Relaxed structures from a DFT study of an adatom of O on free-standing monolayer 2H-MoSe2

They can include metastable forms and reference structures, such as a clean host or a free molecule. Learned potentials proposed many of the starting structures, and made any amorphous part.

A slab (Mo36OSe72, charge +2), relaxed in r2SCAN+rVV10:
109
Lattice="19.822 0 0 -9.911 17.1663 0 0 0 19" pbc="T T F"
Se 0.013 1.932 7.089
Se 3.307 1.907 7.121
Se 6.609 1.91 7.124
Se 9.912 1.905 7.125
Se 13.206 1.906 7.12
Se 16.51 1.938 7.089
Se -1.654 4.772 7.122
Se 1.656 4.78 7.12
Se 4.961 4.769 7.124
Se 8.255 4.764 7.124
Se 11.559 4.773 7.124
Se 14.866 4.774 7.121
Se -3.304 7.636 7.125
Se 0.004 7.631 7.126
Se 3.3 7.627 7.125
Se 6.605 7.63 7.125
Se 9.915 7.624 7.125
Se 13.212 7.627 7.125
Se -4.949 10.487 7.126
Se -1.654 10.487 7.127
Se 1.649 10.493 7.127
Se 4.954 10.482 7.123
Se 8.255 10.481 7.12
Se 11.566 10.486 7.122
Se -6.604 13.345 7.122
Se 0.002 13.348 7.127
Se 3.294 13.344 7.124
Se 6.586 13.336 7.095
Se 9.935 13.33 7.091
Se -3.302 13.353 7.127
Se -8.233 16.21 7.09
Se -4.942 16.21 7.121
Se -1.654 16.207 7.125
Se 1.643 16.214 7.123
Se 4.934 16.203 7.095
Se 8.256 16.208 7.133
Mo 0.05 0.031 8.742
Mo 16.465 0.041 8.744
Mo 8.267 14.235 8.746
Mo 6.612 0.003 8.785
Mo 18.175 2.847 8.768
Mo 1.648 2.869 8.774
Mo 4.954 2.86 8.782
Mo 8.263 2.858 8.786
Mo 11.562 2.866 8.783
Mo 14.864 2.86 8.774
Mo -3.305 5.729 8.782
Mo -0.001 5.721 8.782
Mo 3.309 5.72 8.785
Mo 6.61 5.726 8.786
Mo 9.903 5.718 8.786
Mo 13.217 5.719 8.785
Mo -1.648 8.58 8.788
Mo 1.654 8.588 8.788
Mo 4.949 8.579 8.787
Mo 8.263 8.577 8.783
Mo 11.565 8.585 8.786
Mo 14.86 8.58 8.787
Mo -6.603 11.437 8.783
Mo -3.302 11.448 8.788
Mo -0.006 11.441 8.789
Mo 3.308 11.438 8.786
Mo 9.908 11.443 8.775
Mo 6.604 11.451 8.777
Mo -8.265 14.314 8.77
Mo -4.959 14.305 8.783
Mo -1.647 14.301 8.788
Mo 1.652 14.311 8.785
Mo 4.953 14.304 8.774
Mo -6.602 17.155 8.774
Mo -0.008 17.163 8.786
Mo 3.307 17.156 8.776
Se 8.251 16.204 10.272
Se 0.007 1.903 10.434
Se 3.299 1.903 10.434
Se 6.606 1.91 10.445
Se 9.915 1.905 10.446
Se 13.213 1.903 10.437
Se 16.517 1.91 10.436
Se -1.654 4.755 10.434
Se 1.652 4.77 10.442
Se 4.959 4.765 10.446
Se 8.255 4.764 10.449
Se 11.561 4.771 10.446
Se 14.87 4.764 10.441
Se -3.304 7.631 10.447
Se 0.004 7.625 10.447
Se 3.301 7.625 10.449
Se 6.606 7.632 10.446
Se 9.914 7.627 10.446
Se 13.211 7.625 10.448
Se -4.953 10.489 10.447
Se -1.655 10.486 10.45
Se 1.652 10.494 10.449
Se 4.962 10.489 10.445
Se 8.256 10.488 10.438
Se 11.56 10.494 10.442
Se 9.914 13.349 10.438
Se -6.618 13.353 10.437
Se -3.306 13.355 10.447
Se 0.005 13.35 10.449
Se 3.306 13.351 10.441
Se 6.61 13.354 10.439
Se -8.261 16.22 10.435
Se -4.953 16.213 10.443
Se -1.655 16.209 10.449
Se 1.652 16.218 10.444
Se 4.961 16.215 10.437
O 8.239 16.195 11.911

A slab (Mo36OSe72, charge +2, net moment 2 μB), relaxed in r2SCAN+rVV10:
109
Lattice="19.822 0 0 -9.911 17.1663 0 0 0 19" pbc="T T F"
Se 0.008 1.934 7.091
Se 3.309 1.91 7.12
Se 6.611 1.908 7.124
Se 9.908 1.908 7.124
Se 13.21 1.91 7.12
Se 16.511 1.934 7.091
Se -1.652 4.775 7.123
Se 1.656 4.776 7.121
Se 4.958 4.771 7.124
Se 8.259 4.768 7.123
Se 11.561 4.771 7.124
Se 14.863 4.776 7.121
Se -3.303 7.632 7.126
Se 0 7.632 7.126
Se 3.303 7.63 7.124
Se 6.606 7.627 7.124
Se 9.912 7.627 7.124
Se 13.216 7.63 7.124
Se -4.953 10.489 7.126
Se -1.652 10.49 7.126
Se 1.65 10.489 7.126
Se 4.951 10.483 7.121
Se 8.259 10.485 7.12
Se 11.568 10.483 7.121
Se -6.601 13.348 7.122
Se -3.301 13.35 7.126
Se -0.002 13.35 7.126
Se 3.298 13.348 7.122
Se 6.588 13.332 7.091
Se 9.931 13.332 7.091
Se -8.232 16.205 7.091
Se -4.947 16.212 7.121
Se -1.652 16.211 7.123
Se 1.644 16.212 7.121
Se 4.929 16.205 7.091
Se 8.259 16.213 7.134
Mo 0.059 0.034 8.744
Mo 16.46 0.034 8.744
Mo 8.259 14.238 8.744
Mo 6.611 -0.001 8.785
Mo 9.908 -0.001 8.785
Mo 1.648 2.864 8.775
Mo 4.958 2.862 8.782
Mo 8.259 2.864 8.785
Mo 11.561 2.862 8.782
Mo 14.871 2.864 8.775
Mo 18.171 2.853 8.771
Mo -3.306 5.723 8.783
Mo 0.003 5.723 8.783
Mo 3.305 5.725 8.785
Mo 6.61 5.72 8.785
Mo 9.908 5.72 8.785
Mo 13.214 5.725 8.785
Mo -4.956 8.582 8.787
Mo -1.651 8.585 8.787
Mo 1.653 8.582 8.787
Mo 4.954 8.581 8.785
Mo 8.259 8.581 8.782
Mo 11.565 8.581 8.785
Mo -6.607 11.441 8.783
Mo -3.302 11.443 8.787
Mo -0.001 11.443 8.787
Mo 3.304 11.441 8.783
Mo 6.603 11.447 8.775
Mo 9.916 11.447 8.775
Mo -4.953 14.307 8.783
Mo -1.652 14.307 8.787
Mo 1.65 14.307 8.783
Mo 4.962 14.309 8.77
Mo 11.557 14.309 8.77
Mo -6.607 17.161 8.775
Mo 3.303 17.161 8.775
Se 8.259 16.213 10.271
Se 0.002 1.906 10.437
Se 3.303 1.907 10.435
Se 6.608 1.908 10.445
Se 9.911 1.908 10.445
Se 13.216 1.906 10.435
Se 16.516 1.906 10.437
Se -1.651 4.761 10.437
Se 1.653 4.766 10.442
Se 4.956 4.768 10.445
Se 8.259 4.768 10.448
Se 11.563 4.768 10.445
Se 14.866 4.766 10.442
Se -3.303 7.628 10.447
Se 0 7.628 10.447
Se 3.304 7.629 10.448
Se 6.608 7.629 10.445
Se 9.911 7.629 10.445
Se 13.215 7.629 10.448
Se -4.957 10.491 10.447
Se -1.652 10.49 10.45
Se 1.653 10.491 10.447
Se 4.958 10.491 10.442
Se 8.259 10.492 10.436
Se 11.561 10.491 10.442
Se -6.614 13.356 10.437
Se -3.305 13.352 10.447
Se 0.001 13.352 10.447
Se 3.311 13.356 10.437
Se 6.61 13.351 10.437
Se 9.909 13.351 10.437
Se -8.259 16.215 10.437
Se -4.956 16.215 10.442
Se -1.652 16.213 10.448
Se 1.653 16.215 10.442
Se 4.956 16.215 10.437
O 8.258 16.211 11.909

A slab (Mo36OSe72, charge +1, net moment 1 μB), relaxed in r2SCAN+rVV10:
109
Lattice="19.822 0 0 -9.911 17.1663 0 0 0 19" pbc="T T F"
Se 0.01 1.932 7.087
Se 3.307 1.907 7.115
Se 6.608 1.908 7.117
Se 9.911 1.906 7.117
Se 13.209 1.907 7.115
Se 16.51 1.934 7.087
Se -1.653 4.772 7.116
Se 1.655 4.777 7.114
Se 4.959 4.769 7.117
Se 8.258 4.766 7.117
Se 11.56 4.771 7.117
Se 14.865 4.775 7.114
Se -3.304 7.633 7.118
Se 0.002 7.631 7.118
Se 3.302 7.628 7.118
Se 6.605 7.629 7.117
Se 9.913 7.627 7.117
Se 13.214 7.628 7.118
Se -4.951 10.489 7.118
Se -1.653 10.488 7.12
Se 1.649 10.491 7.119
Se 4.952 10.484 7.115
Se 8.258 10.484 7.114
Se 11.567 10.485 7.115
Se -6.603 13.347 7.116
Se 0 13.35 7.119
Se 3.297 13.346 7.116
Se 6.587 13.335 7.09
Se 9.932 13.333 7.088
Se -3.302 13.351 7.119
Se -8.235 16.208 7.088
Se -4.945 16.211 7.114
Se -1.653 16.209 7.118
Se 1.643 16.213 7.115
Se 4.933 16.205 7.09
Se 8.258 16.21 7.13
Mo 0.05 0.031 8.74
Mo 16.467 0.035 8.741
Mo 8.262 14.241 8.742
Mo 6.61 0.002 8.776
Mo 9.906 -0.001 8.777
Mo 1.649 2.868 8.768
Mo 4.956 2.862 8.774
Mo 8.26 2.859 8.776
Mo 11.562 2.864 8.774
Mo 14.868 2.864 8.768
Mo 18.172 2.85 8.763
Mo -3.305 5.726 8.775
Mo 0.001 5.723 8.775
Mo 3.306 5.721 8.776
Mo 6.609 5.723 8.776
Mo 9.907 5.721 8.776
Mo 13.214 5.721 8.776
Mo -1.651 8.581 8.778
Mo 1.653 8.585 8.778
Mo 4.952 8.581 8.776
Mo 8.26 8.579 8.774
Mo 11.564 8.583 8.776
Mo 14.864 8.582 8.778
Mo -6.605 11.439 8.775
Mo -3.302 11.446 8.778
Mo -0.003 11.443 8.779
Mo 3.305 11.439 8.776
Mo 6.602 11.447 8.768
Mo 9.913 11.445 8.768
Mo -8.264 14.31 8.764
Mo -4.956 14.307 8.775
Mo -1.65 14.303 8.778
Mo 1.651 14.308 8.776
Mo 4.957 14.307 8.765
Mo -6.603 17.157 8.768
Mo 3.302 17.157 8.768
Se 8.256 16.208 10.271
Se 0.005 1.906 10.428
Se 3.301 1.904 10.425
Se 6.606 1.909 10.435
Se 9.913 1.907 10.435
Se 13.215 1.904 10.426
Se 16.515 1.909 10.428
Se -1.653 4.758 10.426
Se 1.652 4.769 10.433
Se 4.958 4.767 10.435
Se 8.258 4.766 10.436
Se 11.561 4.769 10.435
Se 14.867 4.767 10.433
Se -3.304 7.629 10.437
Se 0.002 7.627 10.437
Se 3.303 7.627 10.437
Se 6.607 7.63 10.435
Se 9.912 7.628 10.435
Se 13.213 7.627 10.436
Se -4.955 10.49 10.437
Se -1.653 10.488 10.438
Se 1.652 10.492 10.437
Se 4.959 10.489 10.434
Se 8.258 10.49 10.427
Se 11.561 10.491 10.433
Se 9.912 13.349 10.429
Se -6.614 13.353 10.427
Se -3.306 13.353 10.437
Se 0.003 13.351 10.437
Se 3.308 13.352 10.429
Se 6.608 13.351 10.429
Se -8.26 16.217 10.428
Se -4.953 16.213 10.434
Se -1.653 16.211 10.437
Se 1.651 16.215 10.434
Se 4.957 16.215 10.428
O 8.252 16.202 11.913

A slab (Mo36OSe72), relaxed in r2SCAN+rVV10:
109
Lattice="19.822 0 0 -9.911 17.1663 0 0 0 19" pbc="T T F"
Se 0.006 1.931 7.085
Se 3.306 1.908 7.11
Se 6.609 1.907 7.111
Se 9.91 1.907 7.111
Se 13.212 1.908 7.11
Se 16.512 1.931 7.085
Se -1.652 4.774 7.112
Se 1.655 4.776 7.109
Se 4.957 4.769 7.111
Se 8.259 4.768 7.113
Se 11.562 4.769 7.112
Se 14.864 4.776 7.109
Se -3.303 7.632 7.114
Se 0 7.632 7.114
Se 3.303 7.63 7.114
Se 6.607 7.628 7.112
Se 9.912 7.628 7.112
Se 13.216 7.63 7.114
Se -4.953 10.489 7.114
Se -1.652 10.49 7.116
Se 1.65 10.489 7.114
Se 4.95 10.484 7.109
Se 8.259 10.488 7.111
Se 11.568 10.484 7.109
Se -6.602 13.348 7.112
Se -3.302 13.35 7.113
Se -0.002 13.35 7.114
Se 3.299 13.348 7.112
Se 6.59 13.334 7.086
Se 9.929 13.334 7.086
Se -8.235 16.206 7.085
Se -4.948 16.211 7.109
Se -1.652 16.211 7.114
Se 1.644 16.211 7.109
Se 4.932 16.206 7.086
Se 8.259 16.212 7.125
Mo 0.051 0.029 8.737
Mo 16.468 0.029 8.737
Mo 8.259 14.247 8.738
Mo 6.608 0 8.769
Mo 9.91 0 8.769
Mo 1.648 2.867 8.762
Mo 4.957 2.862 8.767
Mo 8.259 2.86 8.769
Mo 11.561 2.862 8.768
Mo 14.871 2.867 8.762
Mo 18.17 2.855 8.758
Mo -3.306 5.724 8.769
Mo 0.003 5.724 8.769
Mo 3.305 5.722 8.77
Mo 6.607 5.722 8.77
Mo 9.911 5.722 8.77
Mo 13.214 5.722 8.77
Mo -4.954 8.583 8.772
Mo -1.652 8.582 8.773
Mo 1.651 8.583 8.772
Mo 4.956 8.582 8.77
Mo 8.259 8.581 8.768
Mo 11.563 8.582 8.77
Mo -6.607 11.441 8.769
Mo -3.304 11.444 8.772
Mo 0.001 11.444 8.772
Mo 3.303 11.441 8.769
Mo 6.6 11.445 8.762
Mo 9.919 11.445 8.762
Mo -4.952 14.306 8.769
Mo -1.652 14.304 8.772
Mo 1.649 14.306 8.769
Mo 4.96 14.308 8.758
Mo 11.558 14.308 8.758
Mo -6.604 17.159 8.762
Mo 3.3 17.159 8.762
Se 8.26 16.213 10.27
Se 0.003 1.907 10.42
Se 3.302 1.906 10.418
Se 6.607 1.908 10.427
Se 9.912 1.908 10.427
Se 13.217 1.906 10.418
Se 16.516 1.907 10.42
Se -1.652 4.762 10.42
Se 1.653 4.768 10.426
Se 4.956 4.767 10.427
Se 8.259 4.768 10.427
Se 11.563 4.767 10.427
Se 14.866 4.768 10.426
Se -3.303 7.628 10.43
Se 0 7.628 10.429
Se 3.304 7.629 10.428
Se 6.608 7.629 10.427
Se 9.91 7.629 10.427
Se 13.214 7.629 10.428
Se -4.956 10.491 10.43
Se -1.652 10.49 10.429
Se 1.653 10.491 10.429
Se 4.956 10.489 10.426
Se 8.259 10.493 10.419
Se 11.563 10.49 10.426
Se 6.609 13.349 10.421
Se 9.91 13.349 10.42
Se -6.613 13.355 10.42
Se -3.305 13.352 10.429
Se 0.001 13.352 10.429
Se 3.309 13.354 10.42
Se -8.258 16.215 10.421
Se -4.955 16.213 10.426
Se -1.652 16.213 10.428
Se 1.651 16.213 10.426
Se 4.954 16.215 10.42
O 8.261 16.214 11.915

A slab (Mo36OSe72), relaxed in HSE06:
109
Lattice="19.6876 0 0 -9.8438 17.05 0 0 0 19" pbc="T T F"
Se 0.006 1.916 7.094
Se 3.283 1.895 7.116
Se 6.564 1.895 7.115
Se 9.843 1.895 7.115
Se 13.123 1.895 7.116
Se 16.4 1.917 7.094
Se -1.64 4.74 7.117
Se 1.643 4.743 7.114
Se 4.923 4.737 7.115
Se 8.203 4.736 7.117
Se 11.484 4.737 7.115
Se 14.764 4.743 7.114
Se -3.281 7.58 7.118
Se 0 7.58 7.118
Se 3.28 7.578 7.118
Se 6.562 7.577 7.115
Se 9.845 7.577 7.115
Se 13.127 7.578 7.118
Se -4.92 10.419 7.118
Se -1.64 10.419 7.12
Se 1.639 10.419 7.118
Se 4.917 10.414 7.114
Se 8.203 10.418 7.116
Se 11.49 10.414 7.114
Se 6.547 13.245 7.094
Se 9.86 13.245 7.094
Se -6.559 13.259 7.117
Se -3.279 13.26 7.118
Se -0.001 13.26 7.118
Se 3.278 13.259 7.117
Se -8.181 16.097 7.094
Se -4.914 16.101 7.114
Se -1.64 16.101 7.118
Se 1.633 16.101 7.114
Se 4.9 16.097 7.094
Se 8.203 16.103 7.135
Mo 0.048 0.027 8.742
Mo 16.359 0.027 8.742
Mo 8.203 14.154 8.742
Mo 6.564 0.001 8.767
Mo 9.843 0.001 8.767
Mo 1.637 2.848 8.761
Mo 4.924 2.843 8.765
Mo 8.203 2.841 8.766
Mo 11.483 2.843 8.764
Mo 14.77 2.849 8.76
Mo 18.047 2.836 8.758
Mo -3.284 5.685 8.766
Mo 0.003 5.685 8.766
Mo 3.282 5.684 8.766
Mo 6.562 5.684 8.766
Mo 9.844 5.684 8.766
Mo 13.124 5.684 8.766
Mo -4.921 8.526 8.769
Mo -1.64 8.525 8.769
Mo 1.64 8.525 8.769
Mo 4.922 8.524 8.766
Mo 8.203 8.523 8.765
Mo 11.485 8.524 8.766
Mo -6.562 11.364 8.766
Mo -3.281 11.367 8.769
Mo 0.001 11.367 8.769
Mo 3.281 11.363 8.766
Mo 6.555 11.367 8.76
Mo 9.852 11.367 8.761
Mo -4.919 14.21 8.766
Mo -1.64 14.207 8.769
Mo 1.638 14.21 8.766
Mo 4.927 14.211 8.758
Mo 11.48 14.211 8.758
Mo -6.558 17.043 8.761
Mo 3.277 17.043 8.761
Se 8.203 16.102 10.269
Se 0.004 1.897 10.414
Se 3.28 1.894 10.409
Se 6.562 1.895 10.416
Se 9.844 1.895 10.416
Se 13.126 1.894 10.409
Se 16.402 1.898 10.413
Se -1.64 4.731 10.411
Se 1.642 4.737 10.416
Se 4.923 4.735 10.416
Se 8.203 4.736 10.416
Se 11.484 4.735 10.416
Se 14.765 4.737 10.416
Se -3.281 7.577 10.419
Se 0 7.577 10.419
Se 3.282 7.577 10.417
Se 6.564 7.578 10.416
Se 9.843 7.578 10.416
Se 13.125 7.577 10.417
Se -4.922 10.42 10.419
Se -1.64 10.419 10.419
Se 1.642 10.42 10.419
Se 4.922 10.418 10.416
Se 8.203 10.421 10.409
Se 11.485 10.418 10.417
Se -6.567 13.264 10.411
Se -3.282 13.262 10.419
Se 0.001 13.261 10.419
Se 3.286 13.264 10.411
Se 6.562 13.256 10.413
Se 9.845 13.256 10.414
Se -8.198 16.105 10.414
Se -4.92 16.103 10.417
Se -1.64 16.103 10.417
Se 1.639 16.103 10.417
Se 4.917 16.105 10.414
O 8.202 16.101 11.906

A slab (Mo36OSe72, charge -1, net moment 1 μB), relaxed in r2SCAN+rVV10:
109
Lattice="19.822 0 0 -9.911 17.1663 0 0 0 19" pbc="T T F"
Se 0.008 1.93 7.088
Se 3.306 1.908 7.112
Se 6.61 1.905 7.112
Se 9.912 1.906 7.111
Se 13.214 1.908 7.111
Se 16.514 1.929 7.086
Se -1.65 4.771 7.113
Se 1.656 4.773 7.11
Se 4.958 4.767 7.112
Se 8.261 4.766 7.112
Se 11.564 4.767 7.11
Se 14.867 4.774 7.109
Se -3.301 7.629 7.113
Se 0.002 7.63 7.114
Se 3.303 7.628 7.113
Se 6.608 7.625 7.11
Se 9.915 7.626 7.109
Se 13.218 7.628 7.112
Se -4.949 10.488 7.113
Se -1.649 10.489 7.116
Se 1.651 10.487 7.113
Se 4.952 10.482 7.107
Se 8.26 10.485 7.108
Se 11.571 10.482 7.108
Se -6.6 13.347 7.111
Se -3.299 13.348 7.114
Se 0.001 13.349 7.113
Se 3.3 13.348 7.111
Se 6.591 13.331 7.085
Se 9.931 13.333 7.086
Se -8.235 16.204 7.089
Se -4.946 16.21 7.111
Se -1.65 16.21 7.114
Se 1.646 16.209 7.109
Se 4.934 16.205 7.086
Se 8.261 16.21 7.134
Mo 0.054 0.031 8.741
Mo 16.466 0.03 8.738
Mo 8.258 14.239 8.738
Mo 6.611 -0.001 8.768
Mo 9.912 0 8.767
Mo 1.649 2.867 8.762
Mo 4.959 2.86 8.766
Mo 8.261 2.858 8.767
Mo 11.563 2.86 8.765
Mo 14.872 2.866 8.76
Mo 18.172 2.853 8.758
Mo -3.304 5.723 8.767
Mo 0.004 5.722 8.767
Mo 3.307 5.722 8.768
Mo 6.609 5.72 8.766
Mo 9.914 5.72 8.766
Mo 13.215 5.721 8.766
Mo -4.952 8.581 8.768
Mo -1.65 8.58 8.77
Mo 1.654 8.581 8.769
Mo 4.956 8.579 8.766
Mo 8.262 8.578 8.763
Mo 11.565 8.579 8.765
Mo -6.603 11.44 8.765
Mo -3.301 11.442 8.77
Mo 0.003 11.443 8.77
Mo 3.305 11.44 8.766
Mo 6.6 11.441 8.758
Mo 9.919 11.441 8.758
Mo -8.26 14.304 8.756
Mo -4.951 14.303 8.767
Mo -1.649 14.303 8.77
Mo 1.651 14.304 8.766
Mo 4.963 14.306 8.756
Mo -6.603 17.159 8.762
Mo 3.302 17.158 8.76
Se 8.26 16.208 10.266
Se 0.005 1.909 10.42
Se 3.303 1.906 10.415
Se 6.609 1.906 10.423
Se 9.914 1.907 10.422
Se 13.217 1.905 10.414
Se 16.517 1.906 10.419
Se -1.651 4.761 10.416
Se 1.655 4.768 10.423
Se 4.959 4.766 10.422
Se 8.261 4.767 10.421
Se 11.564 4.766 10.421
Se 14.867 4.768 10.421
Se -3.302 7.626 10.425
Se 0.003 7.627 10.425
Se 3.306 7.628 10.423
Se 6.611 7.627 10.42
Se 9.913 7.628 10.42
Se 13.215 7.628 10.422
Se -4.954 10.489 10.423
Se -1.65 10.489 10.424
Se 1.655 10.489 10.424
Se 4.958 10.487 10.42
Se 8.26 10.49 10.411
Se 11.565 10.487 10.419
Se -3.302 13.349 10.424
Se 6.608 13.343 10.417
Se 9.914 13.345 10.416
Se -6.61 13.351 10.416
Se 0.004 13.351 10.425
Se 3.311 13.353 10.415
Se -8.255 16.21 10.417
Se -4.952 16.211 10.421
Se -1.65 16.212 10.423
Se 1.653 16.211 10.421
Se 4.955 16.212 10.417
O 8.254 16.211 11.915

A slab (Mo36OSe72, charge -1, net moment 1 μB), relaxed in r2SCAN+rVV10:
109
Lattice="19.822 0 0 -9.911 17.1663 0 0 0 19" pbc="T T F"
Se 0.007 1.93 7.086
Se 3.308 1.906 7.108
Se 6.611 1.906 7.108
Se 9.911 1.906 7.108
Se 13.214 1.906 7.107
Se 16.515 1.929 7.086
Se -1.65 4.772 7.109
Se 1.657 4.775 7.107
Se 4.958 4.769 7.108
Se 8.261 4.767 7.109
Se 11.565 4.769 7.108
Se 14.866 4.774 7.107
Se -3.301 7.631 7.11
Se 0.002 7.631 7.11
Se 3.305 7.628 7.11
Se 6.61 7.628 7.108
Se 9.913 7.628 7.108
Se 13.218 7.628 7.11
Se -4.952 10.489 7.11
Se -1.65 10.488 7.112
Se 1.652 10.489 7.11
Se 4.952 10.485 7.107
Se 8.261 10.488 7.108
Se 11.57 10.485 7.107
Se -6.601 13.348 7.109
Se -3.3 13.349 7.11
Se -0.001 13.349 7.11
Se 3.301 13.347 7.109
Se 6.593 13.335 7.085
Se 9.929 13.335 7.085
Se -8.232 16.206 7.085
Se -4.946 16.21 7.106
Se -1.65 16.209 7.109
Se 1.646 16.21 7.106
Se 4.932 16.205 7.085
Se 8.261 16.212 7.131
Mo 0.056 0.028 8.738
Mo 16.465 0.027 8.737
Mo 8.261 14.243 8.738
Mo 6.612 -0.002 8.764
Mo 9.911 -0.001 8.764
Mo -1.65 2.857 8.755
Mo 1.651 2.865 8.758
Mo 4.959 2.861 8.762
Mo 8.261 2.859 8.764
Mo 11.563 2.861 8.762
Mo 14.871 2.865 8.757
Mo -3.303 5.723 8.763
Mo 0.003 5.723 8.764
Mo 3.307 5.722 8.764
Mo 6.609 5.721 8.764
Mo 9.914 5.722 8.763
Mo 13.215 5.722 8.764
Mo -4.952 8.583 8.766
Mo -1.65 8.582 8.766
Mo 1.654 8.583 8.766
Mo 4.958 8.581 8.764
Mo 8.261 8.581 8.762
Mo 11.564 8.581 8.764
Mo -6.604 11.441 8.764
Mo -3.303 11.443 8.766
Mo 0.002 11.443 8.766
Mo 3.304 11.44 8.763
Mo 6.602 11.444 8.758
Mo 9.92 11.444 8.758
Mo -8.261 14.308 8.755
Mo -4.951 14.304 8.763
Mo -1.65 14.304 8.766
Mo 1.65 14.305 8.763
Mo 4.961 14.307 8.754
Mo -6.601 17.158 8.758
Mo 3.301 17.158 8.758
Se 8.26 16.213 10.266
Se 0.005 1.909 10.415
Se 3.305 1.904 10.411
Se 6.61 1.907 10.419
Se 9.913 1.907 10.418
Se 13.217 1.904 10.411
Se 16.517 1.909 10.414
Se -1.65 4.762 10.414
Se 1.655 4.768 10.418
Se 4.958 4.767 10.419
Se 8.261 4.767 10.418
Se 11.565 4.767 10.418
Se 14.867 4.768 10.418
Se -3.301 7.628 10.421
Se 0.002 7.628 10.421
Se 3.306 7.628 10.42
Se 6.611 7.629 10.419
Se 9.912 7.629 10.419
Se 13.216 7.627 10.419
Se -4.955 10.49 10.421
Se -1.65 10.488 10.421
Se 1.655 10.49 10.421
Se 4.956 10.489 10.418
Se 8.261 10.491 10.412
Se 11.566 10.489 10.418
Se 6.608 13.348 10.416
Se 9.914 13.348 10.416
Se -6.61 13.353 10.413
Se -3.302 13.35 10.421
Se 0.002 13.351 10.421
Se 3.309 13.352 10.413
Se -8.252 16.213 10.416
Se -4.952 16.212 10.419
Se -1.65 16.211 10.42
Se 1.652 16.212 10.419
Se 4.952 16.213 10.416
O 8.259 16.213 11.915

A slab (Mo36OSe72, charge -2), relaxed in r2SCAN+rVV10:
109
Lattice="19.822 0 0 -9.911 17.1663 0 0 0 19" pbc="T T F"
Se 8.268 16.218 6.889
Se -0.004 1.889 7.027
Se 3.303 1.907 7.012
Se 6.607 1.905 7.013
Se 9.913 1.905 7.014
Se 13.216 1.91 7.012
Se 16.52 1.882 7.035
Se -1.651 4.756 7.015
Se 1.646 4.768 7.014
Se 4.953 4.77 7.013
Se 8.261 4.77 7.015
Se 11.569 4.772 7.014
Se 14.875 4.772 7.011
Se -3.299 7.631 7.015
Se -0.001 7.631 7.015
Se 3.302 7.634 7.014
Se 6.606 7.634 7.014
Se 9.916 7.634 7.014
Se 13.221 7.634 7.013
Se -4.952 10.495 7.015
Se -1.65 10.493 7.014
Se 1.653 10.495 7.016
Se 4.955 10.5 7.013
Se 8.261 10.491 7.012
Se 11.57 10.498 7.011
Se -6.618 13.359 7.015
Se -3.303 13.351 7.015
Se 0.004 13.352 7.016
Se 3.32 13.362 7.018
Se 6.631 13.368 7.033
Se 9.889 13.367 7.035
Se -8.278 16.22 7.028
Se -4.959 16.208 7.014
Se -1.65 16.21 7.014
Se 1.659 16.208 7.013
Se 4.981 16.227 7.033
Mo 3.318 0.013 8.673
Mo 13.197 0.018 8.674
Mo -1.651 2.858 8.675
Mo 1.669 2.868 8.673
Mo 4.956 2.862 8.668
Mo 8.26 2.86 8.668
Mo 11.564 2.864 8.669
Mo 14.843 2.877 8.674
Mo -3.297 5.724 8.672
Mo -0.005 5.724 8.672
Mo 3.299 5.726 8.669
Mo 6.606 5.724 8.669
Mo 9.915 5.725 8.669
Mo 13.224 5.728 8.669
Mo -4.95 8.587 8.67
Mo -1.65 8.587 8.671
Mo 1.651 8.586 8.671
Mo 4.952 8.59 8.67
Mo 8.262 8.584 8.669
Mo 11.572 8.59 8.669
Mo -3.3 11.445 8.671
Mo 0 11.445 8.672
Mo 6.613 11.422 8.675
Mo 9.913 11.418 8.674
Mo -6.603 11.45 8.672
Mo 3.304 11.451 8.673
Mo -8.261 14.308 8.675
Mo -4.957 14.301 8.672
Mo -1.65 14.304 8.671
Mo 1.657 14.303 8.673
Mo 4.965 14.311 8.676
Mo 8.259 14.435 8.681
Mo 6.72 17.102 8.682
Mo 9.819 17.114 8.676
Mo -3.303 17.162 8.669
Mo 0.003 17.161 8.67
Se 0.003 1.897 10.329
Se 3.306 1.909 10.33
Se 6.607 1.907 10.325
Se 9.913 1.908 10.325
Se 13.212 1.913 10.331
Se 16.513 1.894 10.325
Se -1.651 4.758 10.332
Se 1.648 4.77 10.329
Se 4.954 4.77 10.325
Se 8.261 4.77 10.322
Se 11.567 4.772 10.325
Se 14.873 4.774 10.333
Se -3.3 7.631 10.328
Se 0 7.631 10.328
Se 3.303 7.632 10.326
Se 6.608 7.632 10.325
Se 9.915 7.632 10.325
Se 13.219 7.633 10.326
Se -4.952 10.494 10.328
Se -1.65 10.492 10.328
Se 1.653 10.494 10.328
Se 4.954 10.496 10.332
Se 8.262 10.487 10.331
Se 11.57 10.494 10.333
Se -6.617 13.359 10.332
Se -3.303 13.352 10.328
Se 0.003 13.352 10.328
Se 3.319 13.361 10.332
Se 6.624 13.356 10.33
Se 9.896 13.355 10.325
Se -8.267 16.221 10.329
Se -4.957 16.21 10.329
Se -1.65 16.212 10.326
Se 1.656 16.21 10.332
Se 4.967 16.227 10.33
Se 8.27 16.219 10.437
O 8.294 16.23 12.111
